Relaxed structures from a DFT study of the asymmetric 43.2° grain boundary (5 -8 4)/(-10 -2 1) (Σ35) in fluorite PtAl2

They can include metastable forms and reference structures, such as a clean host or a free molecule. Learned potentials proposed many of the starting structures, and made any amorphous part.

A form of the boundary (222 Al and 111 Pt atoms), relaxed in r2SCAN:
333
Lattice="13.2052 0 0.0054 6.6026 13.5313 0.0101 -5.3292 -4.8991 31.7209" pbc="T T T"
Al 6.61 6.776 0.011
Pt 11.242 8.378 0.126
Al 9.273 10.006 0.243
Al 15.836 10.003 0.272
Pt 13.871 11.622 0.396
Al 11.867 13.189 0.585
Al 18.508 13.227 0.569
Pt 9.912 1.273 0.77
Al 1.337 2.895 0.885
Al 7.927 2.883 0.906
Pt 12.535 4.486 0.979
Al 10.566 6.121 1.142
Al 3.953 6.113 1.159
Pt 15.174 7.74 1.272
Al 6.554 9.338 1.435
Al 13.211 9.373 1.405
Pt 17.804 10.974 1.563
Al 9.248 12.593 1.703
Al 15.817 12.573 1.787
Pt 0.678 0.667 1.926
Al 5.338 2.266 2.072
Al 11.881 2.258 2.089
Pt 3.338 3.847 2.184
Al 14.547 5.445 2.233
Al 7.943 5.474 2.335
Pt 5.937 7.067 2.445
Al 10.546 8.67 2.567
Al 17.154 8.707 2.563
Pt 8.548 10.289 2.65
Al 6.586 11.925 2.848
Al 13.24 11.935 2.886
Pt 4.641 0.034 3.045
Al 9.297 1.613 3.249
Al 2.634 1.64 3.279
Pt 7.329 3.223 3.375
Al 11.859 4.833 3.411
Al 5.323 4.805 3.505
Pt 9.913 6.462 3.598
Al 14.525 8.055 3.708
Al 7.886 8.067 3.78
Pt 12.546 9.617 3.848
Al 10.602 11.231 3.792
Al 17.119 11.26 4.02
Pt 8.569 -0.628 4.267
Al 13.229 1.023 4.387
Al 6.611 0.99 4.467
Pt 11.264 2.622 4.585
Pt 13.888 5.761 4.573
Al 2.748 4.161 4.655
Al 9.298 4.216 4.704
Al 5.272 7.42 4.83
Al 11.94 7.34 5.007
Pt 16.483 8.989 4.999
Al 7.804 10.579 5.079
Al 14.48 10.635 5.188
Pt 5.889 12.277 5.276
Al 3.969 0.466 5.477
Al 10.499 0.4 5.571
Pt 1.977 2.019 5.842
Al 6.723 3.541 5.832
Al 13.227 3.655 5.755
Pt 4.747 5.161 5.945
Al 15.822 6.651 5.93
Al 9.267 6.88 5.942
Pt 9.949 11.536 6.125
Pt 7.091 8.435 6.28
Al 11.868 9.826 6.286
Al 1.413 -0.458 6.401
Al 5.107 10.115 6.44
Al 8.062 -0.404 6.829
Pt 5.953 1.359 6.914
Al 6.904 6.043 6.996
Al 10.736 2.824 7.139
Al 5.422 -1.083 7.21
Al 3.96 3.052 7.202
Pt 8.929 4.605 7.16
Pt 13.65 6.35 7.302
Al 15.616 9.215 7.325
Al 9.131 9.38 7.272
Pt 11.125 7.725 7.432
Pt 4.478 7.691 7.457
Al 11.904 -0.745 7.625
Pt 13.731 10.769 7.689
Al 0.893 1.583 8.048
Al 8.008 2.43 8.121
Pt 9.87 0.742 8.163
Al 14.392 4.249 8.257
Al 11.551 5.184 8.29
Al 4.961 5.393 8.544
Pt 16.645 11.324 8.478
Al 9.763 11.747 8.554
Al 2.49 6.623 8.823
Al 9.219 6.578 8.772
Pt 0.846 -0.768 8.905
Al 6.591 7.991 8.944
Al 13.295 8.227 8.921
Al 4.606 0.719 8.955
Pt 12.429 2.961 9.265
Pt 5.899 2.836 9.497
Al 4.065 9.11 9.515
Al 10.641 9.201 9.488
Pt 3.188 4.201 9.695
Pt 7.194 5.586 9.759
Al 7.898 10.349 9.751
Al 14.748 10.465 9.938
Al 12.174 11.723 9.869
Al 5.389 11.683 10.088
Al 9.314 -0.55 10.277
Pt 11.249 6.919 10.262
Al 2.696 -0.259 10.565
Al -0.068 0.833 10.643
Al 10.482 1.996 10.602
Al 6.715 0.792 10.7
Pt 15.166 8.176 10.757
Al 3.797 2.182 11.047
Al 1.177 3.332 11.035
Pt 6.017 9.404 11.019
Al 7.855 3.492 11.074
Al 11.834 4.604 11.22
Pt 10.03 10.887 11.171
Al 5.238 4.674 11.3
Al 9.255 5.922 11.535
Pt 7.325 -1.39 11.613
Al 2.63 5.856 11.602
Al 6.638 7.079 11.797
Pt 11.214 -0.196 11.889
Al 13.142 7.216 11.923
Al 10.573 8.517 12.206
Pt 1.87 1.197 12.32
Al 3.978 8.49 12.284
Pt 5.912 2.439 12.436
Pt 9.86 3.609 12.519
Al 8.037 9.849 12.544
Al 14.504 9.82 12.628
Pt 13.807 4.957 12.89
Al 5.289 11.042 12.857
Al 11.911 11.139 12.862
Al 2.664 -1.142 13.183
Al 9.263 -1.15 13.219
Pt 4.632 6.207 13.198
Pt 8.57 7.503 13.426
Al -0.057 0.132 13.511
Al 6.579 0.184 13.505
Al 10.523 1.443 13.707
Al 3.952 1.456 13.803
Pt 12.506 8.818 13.843
Al 7.917 2.721 13.985
Al 1.265 2.812 14.116
Al 11.807 3.984 14.162
Pt 16.506 10.099 14.167
Al 5.263 4.007 14.316
Pt 0.671 -2.116 14.429
Al 9.214 5.243 14.447
Al 2.616 5.283 14.503
Pt 4.623 -0.8 14.771
Al 6.619 6.559 14.794
Al 13.195 6.552 14.8
Pt 8.562 0.492 15.061
Al 3.963 7.814 15.09
Al 10.508 7.823 15.071
Pt 12.494 1.788 15.335
Al 7.911 9.11 15.348
Al 14.502 9.13 15.421
Pt 3.299 3.086 15.655
Al 5.291 10.449 15.716
Al 11.859 10.446 15.698
Pt 7.246 4.325 15.863
Al 2.633 -1.797 16.028
Al 9.2 -1.8 16.01
Pt 11.193 5.564 16.071
Al -0.011 -0.481 16.305
Al 6.58 -0.46 16.378
Pt 1.997 6.862 16.391
Al 10.529 0.835 16.635
Al 3.983 0.827 16.655
Pt 5.929 8.158 16.664
Al 1.297 2.098 16.926
Al 7.872 2.091 16.931
Pt 9.869 9.45 16.955
Al 11.876 3.367 17.223
Al 5.278 3.406 17.278
Pt 13.82 10.766 17.297
Al 9.229 4.642 17.41
Pt -2.015 -1.45 17.559
Al 2.685 4.666 17.563
Al 13.227 5.838 17.609
Al 6.575 5.928 17.74
Pt 1.985 -0.168 17.883
Al 10.539 7.194 17.923
Al 3.968 7.207 18.019
Al 7.913 8.465 18.221
Al 14.549 8.518 18.215
Pt 5.922 1.147 18.3
Pt 9.86 2.443 18.528
Al 5.229 9.799 18.507
Al 11.828 9.791 18.543
Pt 0.685 3.693 18.836
Al 2.581 -2.489 18.864
Al 9.203 -2.393 18.868
Al -0.013 -1.17 19.098
Al 6.455 -1.199 19.182
Pt 4.632 5.04 19.207
Pt 8.58 6.211 19.29
Al 10.513 0.159 19.442
Pt 12.622 7.453 19.405
Al 3.919 0.133 19.52
Al 1.35 1.434 19.802
Pt 3.277 8.846 19.837
Al 7.853 1.57 19.929
Al 11.861 2.793 20.123
Pt 7.167 10.04 20.113
Al 5.237 2.727 20.191
Al 9.254 3.976 20.426
Al 2.658 4.045 20.506
Pt 4.462 -2.237 20.555
Pt 8.475 -0.754 20.707
Al 6.637 5.157 20.652
Al 13.314 5.317 20.69
Al 10.694 6.467 20.679
Pt -0.675 0.473 20.969
Al 7.776 7.857 21.026
Al 4.01 6.654 21.124
Al 14.559 7.816 21.083
Al 11.796 8.909 21.16
Al 5.178 9.199 21.449
Pt 3.243 1.73 21.464
Al 9.103 -3.033 21.637
Al -0.256 -1.816 21.788
Al 2.318 -3.074 21.857
Al 6.594 -1.699 21.975
Pt 7.298 3.064 21.967
Pt 11.303 4.449 22.031
Al 3.85 -0.551 22.238
Al 10.427 -0.461 22.211
Pt 8.593 5.813 22.229
Pt 2.063 5.688 22.461
Al 1.196 0.423 22.805
Al 7.901 0.658 22.782
Al 9.886 7.931 22.771
Pt 13.646 9.418 22.821
Al 12.002 2.027 22.902
Al 5.273 2.072 22.954
Al 4.729 -3.098 23.172
Pt -2.154 -2.675 23.248
Al 9.53 3.257 23.182
Al 2.941 3.466 23.436
Al 0.099 4.401 23.469
Al 6.483 6.219 23.605
Pt 4.622 7.908 23.562
Al 13.598 7.067 23.678
Pt 0.761 -2.119 24.037
Al 2.588 9.395 24.101
Pt 3.367 0.925 24.294
Pt 10.013 0.958 24.269
Al -1.124 -0.565 24.401
Pt 0.841 2.299 24.424
Al 5.361 -0.73 24.454
Al 10.531 5.597 24.524
Al 9.07 9.733 24.516
Pt 5.562 4.044 24.566
Al 3.755 5.825 24.587
Al 7.588 2.607 24.73
Pt 8.538 7.29 24.812
Al 6.43 9.054 24.897
Al 9.384 -1.465 25.286
Al 13.079 9.107 25.325
Al 2.623 -1.176 25.44
Pt 7.401 0.214 25.446
Pt 4.542 -2.886 25.601
Al 5.225 1.77 25.784
Al -1.33 1.999 25.796
Pt 9.745 3.489 25.781
Al 7.768 5.108 25.894
Pt 12.515 6.63 25.884
Al 1.265 4.995 25.971
Al 3.992 8.249 26.155
Al 10.523 8.184 26.249
Pt 8.602 -3.627 26.45
Al 0.012 -1.985 26.537
Al 6.687 -1.93 26.647
Pt -1.992 -0.339 26.727
Al 2.552 1.31 26.718
Al 9.219 1.229 26.896
Al 5.194 4.434 27.022
Al 11.743 4.489 27.071
Pt 3.227 6.028 27.141
Pt 0.604 2.889 27.152
Al 1.262 7.627 27.338
Al 7.88 7.659 27.259
Pt 5.923 9.277 27.458
Al -2.628 -2.61 27.706
Al 3.89 -2.582 27.934
Pt 1.945 -0.968 27.878
Al 6.606 0.582 27.946
Al -0.033 0.594 28.018
Pt 4.578 2.188 28.128
Al 9.169 3.845 28.221
Al 2.633 3.817 28.315
Pt 7.162 5.427 28.351
Al 11.858 7.009 28.447
Al 5.195 7.036 28.477
Pt 9.851 8.616 28.681
Al 1.252 -3.285 28.839
Al 7.906 -3.276 28.878
Pt 5.944 -1.639 29.076
Al -2.663 -0.057 29.163
Al 3.946 -0.02 29.159
Pt 8.555 1.583 29.281
Al 6.549 3.176 29.391
Al -0.056 3.205 29.493
Pt 11.153 4.803 29.542
Al 2.61 6.391 29.636
Al 9.154 6.384 29.654
Pt 13.814 7.982 29.799
Al -1.325 -3.923 29.939
Al 5.243 -3.943 30.022
Pt -3.313 -2.324 30.163
Al 1.281 -0.723 30.321
Al 7.938 -0.688 30.291
Pt -0.682 0.909 30.454
Al 3.926 2.529 30.583
Al 10.538 2.537 30.566
Pt 1.957 4.163 30.746
Al 6.565 5.767 30.82
Al 13.155 5.755 30.841
Pt 4.58 7.376 30.956
Al 2.625 -4.54 31.14
Al -4.016 -4.578 31.157
Pt 0.62 -2.972 31.33
Al -1.345 -1.354 31.454
Al 5.219 -1.357 31.483
Pt 3.25 0.272 31.599
Al 7.882 1.873 31.715

A form of the boundary (222 Al and 111 Pt atoms), relaxed in r2SCAN:
333
Lattice="13.2052 0 0.0058 6.6026 13.5313 0.008 -5.4013 -5.0928 31.7039" pbc="T T T"
Al 6.609 6.77 0.005
Pt 11.238 8.386 0.138
Al 9.258 10.01 0.268
Al 15.839 10.003 0.271
Pt 13.876 11.628 0.402
Al 11.866 13.191 0.596
Al 18.521 13.226 0.562
Pt 9.919 1.27 0.752
Al 1.331 2.89 0.885
Al 7.931 2.873 0.886
Pt 12.536 4.491 0.976
Al 10.565 6.115 1.137
Al 3.947 6.101 1.157
Pt 15.177 7.739 1.279
Al 6.563 9.337 1.443
Al 13.214 9.379 1.411
Pt 17.813 10.978 1.565
Al 9.235 12.59 1.712
Al 15.828 12.571 1.781
Pt 0.679 0.665 1.947
Al 5.335 2.267 2.06
Al 11.885 2.258 2.076
Pt 3.326 3.832 2.186
Al 14.545 5.44 2.246
Al 7.924 5.459 2.319
Pt 5.932 7.057 2.438
Al 10.531 8.677 2.567
Al 17.167 8.708 2.556
Pt 8.54 10.296 2.687
Al 6.579 11.929 2.878
Al 13.237 11.952 2.881
Pt 4.623 0.049 3.052
Al 9.292 1.601 3.229
Al 2.622 1.645 3.319
Pt 7.329 3.207 3.352
Al 11.868 4.84 3.417
Al 5.322 4.789 3.484
Pt 9.883 6.453 3.578
Al 14.52 8.081 3.702
Al 7.876 8.061 3.789
Al 10.604 11.248 3.788
Pt 12.539 9.644 3.851
Al 17.155 11.271 4.034
Pt 8.582 -0.642 4.261
Al 6.618 0.974 4.446
Al 13.254 1.011 4.415
Pt 11.258 2.592 4.554
Pt 13.889 5.805 4.642
Al 2.744 4.15 4.657
Al 9.305 4.197 4.684
Al 5.299 7.411 4.831
Al 11.872 7.379 4.872
Pt 16.507 9.004 4.986
Al 7.779 10.567 5.117
Al 14.486 10.63 5.183
Pt 5.91 12.293 5.322
Al 3.966 0.447 5.496
Al 10.503 0.377 5.567
Al 13.25 3.585 5.614
Al 6.763 3.506 5.809
Al 15.924 6.664 5.787
Pt 4.77 5.11 5.927
Al 9.271 6.835 5.939
Pt 2.018 2.054 5.976
Pt 9.939 11.508 6.127
Pt 7.083 8.405 6.316
Al 11.857 9.795 6.302
Al 1.392 -0.405 6.488
Al 5.115 10.108 6.467
Al 8.102 -0.46 6.842
Pt 6.058 1.31 6.869
Al 6.9 5.999 7.01
Al 13.405 6.324 7.017
Al 10.728 2.756 7.087
Al 5.429 -1.074 7.221
Al 4.129 2.935 7.213
Pt 8.948 4.572 7.169
Al 15.645 9.218 7.316
Al 9.154 9.335 7.26
Pt 11.226 7.605 7.419
Pt 4.431 7.61 7.463
Al 11.918 -0.695 7.67
Pt 13.717 10.734 7.684
Al 8.021 2.402 8.143
Al 14.262 4.023 8.095
Pt 9.883 0.715 8.197
Al 11.373 4.995 8.412
Al 1.945 1.505 8.526
Al 4.919 5.31 8.537
Pt 16.651 11.301 8.471
Al 9.741 11.738 8.538
Al 2.405 6.514 8.749
Al 9.162 6.601 8.754
Al 13.26 8.319 8.905
Pt 0.838 -0.807 8.959
Al 6.547 7.935 8.952
Pt 4.476 0.348 9.125
Pt 12.401 2.8 9.299
Pt 5.876 2.827 9.446
Al 4.038 9.053 9.507
Al 10.57 9.094 9.493
Pt 3.081 4.031 9.571
Pt 7.158 5.527 9.745
Al 7.886 10.312 9.774
Al 14.767 10.426 9.932
Al 12.135 11.58 9.898
Al 5.362 11.617 10.098
Al 9.262 -0.597 10.283
Pt 11.201 6.803 10.255
Al 6.463 0.655 10.614
Al 10.434 1.893 10.61
Al 2.692 -0.447 10.672
Al -0.098 0.747 10.67
Pt 15.115 8.08 10.685
Al 3.789 2.044 10.958
Al 1.136 3.222 11.021
Pt 5.988 9.338 11.011
Al 7.806 3.391 11.05
Al 11.816 4.485 11.205
Pt 9.992 10.73 11.232
Al 5.175 4.573 11.261
Al 2.578 5.752 11.536
Al 9.205 5.822 11.517
Pt 7.294 -1.463 11.6
Al 6.588 6.996 11.783
Pt 11.176 -0.284 11.915
Al 13.121 7.108 11.894
Al 3.924 8.395 12.247
Al 10.54 8.373 12.214
Pt 1.86 1.097 12.34
Pt 5.863 2.353 12.41
Pt 9.82 3.514 12.491
Al 7.982 9.733 12.566
Al 14.478 9.716 12.593
Pt 13.781 4.851 12.864
Al 5.253 10.95 12.863
Al 11.903 11.044 12.869
Pt 4.576 6.105 13.149
Al 2.63 -1.259 13.238
Al 9.22 -1.245 13.217
Pt 8.521 7.389 13.427
Al -0.086 0.033 13.52
Al 6.554 0.102 13.482
Al 10.484 1.365 13.713
Al 3.934 1.366 13.793
Pt 12.484 8.707 13.825
Al 7.876 2.633 13.963
Al 1.227 2.722 14.121
Al 11.771 3.894 14.145
Pt 16.469 9.999 14.151
Al 5.223 3.919 14.3
Pt 0.628 -2.218 14.444
Al 9.18 5.136 14.439
Al 2.581 5.184 14.476
Pt 4.602 -0.892 14.773
Al 6.559 6.447 14.771
Al 13.158 6.438 14.779
Pt 8.534 0.409 15.053
Al 3.928 7.708 15.058
Al 10.478 7.712 15.057
Pt 12.455 1.698 15.331
Al 7.863 8.996 15.346
Al 14.473 9.024 15.398
Pt 3.265 2.991 15.641
Al 5.246 10.338 15.713
Al 11.819 10.337 15.674
Pt 7.21 4.225 15.854
Al 2.602 -1.886 16.035
Al 9.175 -1.888 15.996
Pt 11.156 5.459 16.067
Al -0.053 -0.573 16.31
Al 6.558 -0.546 16.362
Pt 1.965 6.753 16.377
Al 3.943 0.738 16.651
Al 10.492 0.742 16.65
Pt 5.886 8.041 16.655
Al 1.263 2.012 16.929
Al 7.861 2.003 16.937
Pt 9.818 9.342 16.935
Al 11.839 3.266 17.232
Al 5.241 3.315 17.269
Pt 13.792 10.669 17.265
Al 9.197 4.531 17.408
Pt -2.048 -1.549 17.557
Al 2.649 4.556 17.564
Al 13.194 5.728 17.588
Al 6.544 5.818 17.745
Pt 1.937 -0.257 17.883
Al 10.486 7.084 17.915
Al 3.936 7.086 17.995
Al 7.866 8.349 18.226
Al 14.506 8.417 18.188
Pt 5.899 1.061 18.281
Al 5.2 9.695 18.492
Al 11.791 9.71 18.47
Pt 9.844 2.345 18.559
Al 2.517 -2.594 18.839
Al 9.168 -2.499 18.846
Pt 0.639 3.599 18.844
Al -0.058 -1.265 19.115
Al 6.439 -1.282 19.142
Pt 4.601 4.936 19.217
Pt 8.558 6.097 19.298
Pt 12.56 7.354 19.368
Al 3.881 0.077 19.495
Al 10.497 0.055 19.461
Al 1.3 1.342 19.814
Pt 3.245 8.734 19.794
Al 7.832 1.454 19.926
Pt 7.127 9.913 20.108
Al 5.215 2.629 20.191
Al 11.843 2.698 20.172
Al 9.246 3.877 20.447
Pt 4.428 -2.28 20.476
Al 2.604 3.965 20.504
Pt 8.432 -0.887 20.697
Al 6.615 5.059 20.658
Al 13.285 5.229 20.687
Al 10.631 6.407 20.75
Pt -0.694 0.37 21.023
Al 14.519 7.704 21.038
Al 11.729 8.897 21.036
Al 3.987 6.558 21.098
Al 7.958 7.796 21.094
Al 5.159 9.048 21.425
Pt 3.22 1.647 21.453
Al 9.059 -3.166 21.611
Al 2.286 -3.129 21.81
Al -0.347 -1.976 21.776
Al 6.535 -1.862 21.935
Pt 7.262 2.924 21.963
Pt 11.339 4.42 22.137
Al 3.85 -0.644 22.216
Al 10.383 -0.602 22.201
Pt 8.544 5.624 22.262
Pt 2.019 5.65 22.409
Pt 9.945 8.103 22.583
Pt 13.583 9.257 22.749
Al 1.16 0.132 22.803
Al 7.874 0.515 22.756
Al 5.259 1.849 22.954
Al 12.015 1.936 22.959
Al 4.68 -3.288 23.171
Pt -2.231 -2.851 23.237
Al 9.501 3.14 23.171
Al 12.476 6.946 23.182
Al 3.048 3.456 23.296
Pt 4.538 7.736 23.511
Al 0.158 4.427 23.613
Al 6.4 6.049 23.565
Pt 0.704 -2.284 24.025
Al 2.503 9.146 24.039
Pt 9.99 0.84 24.245
Pt 3.195 0.845 24.29
Al 5.267 -0.884 24.448
Al -1.225 -0.768 24.393
Pt 5.473 3.878 24.539
Al 10.292 5.515 24.495
Al 8.991 9.524 24.488
Al 3.693 5.695 24.622
Al 1.015 2.127 24.691
Al 7.521 2.452 24.698
Pt 8.363 7.141 24.839
Al 6.318 8.91 24.867
Al 9.306 -1.658 25.241
Al 13.028 8.855 25.22
Al 2.564 -1.345 25.406
Pt 7.338 0.046 25.392
Pt 4.482 -3.057 25.581
Pt 12.403 6.396 25.732
Al 5.149 1.615 25.769
Pt 9.65 3.34 25.781
Al -1.503 1.786 25.921
Al 7.657 4.944 25.899
Al 1.17 4.865 26.094
Al 3.918 8.074 26.141
Al 10.454 8.003 26.212
Pt 8.511 -3.843 26.386
Al -0.065 -2.179 26.525
Al 6.641 -2.116 26.591
Pt -2.086 -0.554 26.722
Al 2.548 1.071 26.836
Al 9.121 1.039 26.877
Al 5.115 4.253 27.024
Pt 0.531 2.645 27.066
Al 11.677 4.301 27.051
Pt 3.163 5.858 27.154
Al 1.166 7.44 27.293
Al 7.803 7.476 27.262
Pt 5.839 9.092 27.447
Al -2.734 -2.821 27.674
Al 3.817 -2.797 27.92
Pt 1.881 -1.193 27.858
Al 6.545 0.39 27.92
Al -0.099 0.369 28.006
Pt 4.538 1.998 28.131
Al 9.099 3.662 28.225
Al 2.553 3.61 28.291
Pt 7.092 5.243 28.356
Al 11.799 6.805 28.389
Al 5.129 6.85 28.48
Pt 9.798 8.402 28.656
Al 1.184 -3.502 28.827
Al 7.842 -3.479 28.83
Pt 5.88 -1.845 29.021
Al 3.889 -0.226 29.142
Al -2.747 -0.258 29.152
Pt 8.489 1.394 29.27
Al 6.497 2.992 29.39
Al -0.124 3.011 29.463
Pt 11.094 4.618 29.523
Al 2.536 6.193 29.633
Al 9.086 6.184 29.648
Pt 13.742 7.785 29.761
Al -1.407 -4.121 29.928
Al 5.185 -4.14 29.996
Pt -3.392 -2.528 30.143
Al 1.207 -0.929 30.297
Al 7.858 -0.887 30.265
Pt -0.756 0.711 30.429
Al 3.855 2.335 30.571
Al 10.474 2.349 30.551
Pt 1.884 3.959 30.732
Al -0.115 5.561 30.817
Al 6.49 5.577 30.822
Pt 4.502 7.18 30.957
Al -4.101 -4.776 31.146
Al 2.554 -4.741 31.112
Pt 0.545 -3.178 31.306
Al -1.419 -1.553 31.437
Al 5.162 -1.559 31.44
Pt 3.183 0.064 31.57
Al 7.812 1.681 31.703
